Relaxed structures from a DFT study of a free-standing 0.68 nm thick (110) film of MoSi2 (I4/mmm); 3 atomic layers, with 5.6 N atoms/nm² adsorbed in an ordered layer on the top face

They can include metastable forms, forms that only their symmetry keeps from distorting, and reference structures, such as a clean host or a free molecule. Many lattices were held, and may come from another functional.

A film (3 Mo, 1 N and 6 Si atoms), relaxed in PBEsol:
10
Lattice="4.5187 0 0 2.2478 3.9199 0 0 0 19.5" pbc="T T F"
Si 2.302 1.33 7.427
Si 4.493 2.6 7.427
Mo 0.013 0.005 7.569
Si 1.136 0.655 9.671
Si 5.655 3.273 9.672
Mo 3.395 1.964 9.759
Si 2.269 1.317 11.948
Si 4.512 2.616 11.949
Mo 0.007 0.005 12.22
N 4.508 0.002 13.917

A film (3 Mo, 1 N and 6 Si atoms), relaxed in PBEsol:
10
Lattice="4.5187 0 0 2.2478 3.9199 0 0 0 19.5" pbc="T T F"
Si 2.429 1.216 7.539
Si 4.635 2.494 7.541
Mo 2.395 3.816 7.623
Si 1.272 0.522 9.781
Mo 3.542 1.834 9.795
Si 5.81 3.15 9.781
Mo 2.35 3.89 11.945
Si 2.369 1.276 12.093
Si 4.611 2.577 12.089
N 3.748 1.486 13.231

A film (3 Mo, 1 N and 6 Si atoms), relaxed in PBEsol:
10
Lattice="4.5187 0 0 2.2478 3.9199 0 0 0 19.5" pbc="T T F"
Si 2.275 1.296 7.492
Si 4.466 2.565 7.492
Mo 2.235 3.891 7.618
Si 1.1 0.616 9.744
Si 5.641 3.245 9.744
Mo 3.371 1.931 9.794
Mo 2.235 3.891 11.935
Si 2.352 1.177 11.985
Si 4.389 2.685 11.985
N 1.111 1.931 12.932

A film (3 Mo, 1 N and 6 Si atoms), relaxed in r2SCAN:
10
Lattice="4.5187 0 0 2.2478 3.9199 0 0 0 19.5" pbc="T T F"
Si 2.277 1.295 7.488
Si 4.464 2.566 7.488
Mo 2.235 3.891 7.61
Si 1.1 0.614 9.743
Si 5.641 3.248 9.743
Mo 3.371 1.931 9.795
Mo 2.235 3.891 11.942
Si 2.353 1.173 11.995
Si 4.388 2.688 11.995
N 1.111 1.931 12.92

A film (3 Mo, 1 N and 6 Si atoms), relaxed in r2SCAN:
10
Lattice="4.5187 0 0 2.2478 3.9199 0 0 0 19.5" pbc="T T F"
Si 2.178 1.398 7.505
Si 4.373 2.67 7.505
Mo 4.411 0.073 7.577
Si 1.002 0.711 9.755
Mo 3.278 2.03 9.759
Si 5.554 3.348 9.755
Mo 4.418 0.062 11.929
Si 2.153 1.368 12.044
Si 4.411 2.676 12.044
N 3.274 2.036 13.231
